Relaxed structures: F-43m ZnTe(110) on Fm-3m MgO(100)

2 cells of ZnTe(110) on 6 of MgO(100), with [1-10] along [001]; the film is strained by +3.1% and −2.8% in the plane and −0.7% along its normal. The learned potential PET-MAD placed the film on the substrate, for up to three pairs of terminations. DFT then relaxed up to 6 Å on each side of the interface, with the rest of the substrate held and the rest of the film rigid, and the same atoms of each slab alone.

The interface (54 Mg, 54 O, 18 Te and 18 Zn atoms), relaxed in r2SCAN+rVV10:
144
Lattice="2.9591 2.9591 0 -8.8772 8.8772 0 0 0 50.4" pbc="T T F"
O 1.477 1.479 6.545
O -1.482 4.438 6.545
O 1.477 4.438 6.545
O -4.441 7.397 6.545
O -1.482 7.398 6.545
O -4.441 10.357 6.545
Mg -0.003 2.959 6.561
Mg 2.956 2.959 6.561
Mg -2.962 5.918 6.561
Mg -0.003 5.918 6.561
Mg -5.921 8.877 6.561
Mg -2.962 8.877 6.561
Mg 1.477 1.479 8.65
Mg -1.482 4.439 8.65
Mg 1.477 4.439 8.65
Mg -4.441 7.397 8.65
Mg -1.482 7.397 8.65
Mg -4.441 10.357 8.65
O -0.003 2.958 8.668
O 2.956 2.958 8.668
O -2.962 5.918 8.668
O -0.003 5.918 8.668
O -5.921 8.877 8.668
O -2.962 8.877 8.668
Mg -0.002 2.959 10.744
Mg 2.957 2.959 10.744
Mg -2.961 5.918 10.744
Mg -0.002 5.918 10.744
Mg -5.92 8.877 10.744
Mg -2.961 8.877 10.744
O 1.478 1.479 10.762
O -1.481 4.438 10.762
O 1.478 4.438 10.762
O -4.44 7.397 10.762
O -1.481 7.397 10.762
O -4.44 10.356 10.762
O 0 0 12.844
Mg -1.48 1.48 12.844
Mg 1.48 1.48 12.844
O -2.959 2.959 12.844
O 0 2.959 12.844
Mg -4.439 4.439 12.844
Mg -1.479 4.439 12.844
O -5.918 5.918 12.844
O -2.959 5.918 12.844
Mg -7.398 7.398 12.844
Mg -4.439 7.398 12.844
O -5.918 8.877 12.844
Mg 0 0 14.937
O -1.48 1.48 14.937
O 1.48 1.48 14.937
Mg -2.959 2.959 14.937
Mg 0 2.959 14.937
O -4.439 4.439 14.937
O -1.479 4.439 14.937
Mg -5.918 5.918 14.937
Mg -2.959 5.918 14.937
O -7.398 7.398 14.937
O -4.439 7.398 14.937
Mg -5.918 8.877 14.937
O 0 0 17.029
Mg -1.48 1.48 17.029
Mg 1.48 1.48 17.029
O -2.959 2.959 17.029
O 0 2.959 17.029
Mg -4.439 4.439 17.029
Mg -1.479 4.439 17.029
O -5.918 5.918 17.029
O -2.959 5.918 17.029
Mg -7.398 7.398 17.029
Mg -4.439 7.398 17.029
O -5.918 8.877 17.029
Mg 0 0.001 19.127
O -1.48 1.48 19.13
O 1.48 1.48 19.13
Mg 0 2.959 19.126
O -1.481 4.438 19.13
Mg -5.918 5.918 19.127
Mg -2.96 5.918 19.127
Mg -0.001 5.918 19.127
O -7.397 7.399 19.13
O -4.439 7.398 19.13
O -1.48 7.397 19.131
Mg -5.918 8.878 19.127
O -0.002 0.004 21.227
Mg -1.48 1.481 21.23
Mg 1.481 1.48 21.231
O 0.002 2.958 21.226
Mg -1.483 4.438 21.229
O -2.963 5.92 21.228
O -0.003 5.916 21.227
Mg -7.397 7.401 21.228
Mg -4.44 7.398 21.23
Mg -1.48 7.396 21.232
O -5.916 8.88 21.226
O -2.958 8.875 21.227
Mg 0 2.961 23.303
O -1.487 4.432 23.33
Mg -2.959 5.915 23.314
Mg -0.006 5.919 23.32
O -7.391 7.406 23.327
Mg -8.874 8.877 23.313
Mg -5.919 8.884 23.318
Mg -2.961 8.878 23.304
O -1.476 1.48 23.364
O 1.477 1.485 23.362
O -4.44 7.394 23.367
O -1.485 7.401 23.362
Te -0.366 4.934 26.539
Te -4.876 9.311 26.54
Zn -0.933 2.533 27.227
Zn -5.431 6.917 27.222
Te -3.993 5.532 28.85
Zn -1.377 5.883 28.755
Zn -5.82 10.316 28.76
Te 0.45 1.095 28.855
Zn -0.674 2.204 30.979
Te -0.323 4.812 30.954
Zn -5.099 6.653 30.978
Te -4.748 9.261 30.956
Te 0.432 1.109 33.103
Te -4.006 5.548 33.103
Zn -1.402 5.903 33.103
Zn -5.841 10.342 33.103
Zn -0.662 2.205 35.241
Te -0.307 4.808 35.24
Zn -5.101 6.643 35.241
Te -4.746 9.247 35.24
Te 0.432 1.109 37.378
Te -4.006 5.548 37.378
Zn -1.402 5.903 37.378
Zn -5.841 10.342 37.378
Zn -0.674 2.215 39.485
Te -0.324 4.822 39.531
Zn -5.113 6.654 39.485
Te -4.763 9.261 39.531
Te 0.434 1.106 41.619
Te -4.004 5.545 41.619
Zn -1.395 5.894 41.724
Zn -5.834 10.333 41.724
Zn -1.004 2.546 43.209
Zn -5.442 6.985 43.209
Te -0.42 4.921 43.958
Te -4.859 9.36 43.958

The strained slab of F-43m ZnTe(110) alone (18 Te and 18 Zn atoms), relaxed in r2SCAN+rVV10:
36
Lattice="2.9591 2.9591 0 -8.8772 8.8772 0 0 0 30.72" pbc="T T F"
Te -0.418 4.925 6.644
Te -4.857 9.363 6.644
Zn -1.002 2.549 7.391
Zn -5.441 6.987 7.392
Zn -1.396 5.9 8.876
Zn -5.835 10.339 8.877
Te 0.433 1.112 8.982
Te -4.006 5.55 8.983
Zn -0.677 2.221 11.113
Te -0.326 4.827 11.072
Zn -5.115 6.66 11.113
Te -4.764 9.267 11.073
Te 0.428 1.118 13.221
Te -4.011 5.556 13.221
Zn -1.406 5.912 13.221
Zn -5.845 10.351 13.221
Zn -0.667 2.213 15.359
Te -0.312 4.816 15.358
Zn -5.105 6.652 15.359
Te -4.75 9.255 15.358
Te 0.428 1.118 17.496
Te -4.011 5.556 17.496
Zn -1.406 5.912 17.496
Zn -5.845 10.351 17.496
Zn -0.678 2.224 19.603
Te -0.328 4.831 19.649
Zn -5.117 6.662 19.603
Te -4.767 9.269 19.649
Te 0.43 1.114 21.737
Te -4.008 5.553 21.737
Zn -1.399 5.903 21.842
Zn -5.838 10.341 21.842
Zn -1.008 2.554 23.327
Zn -5.446 6.993 23.327
Te -0.424 4.929 24.076
Te -4.863 9.368 24.076
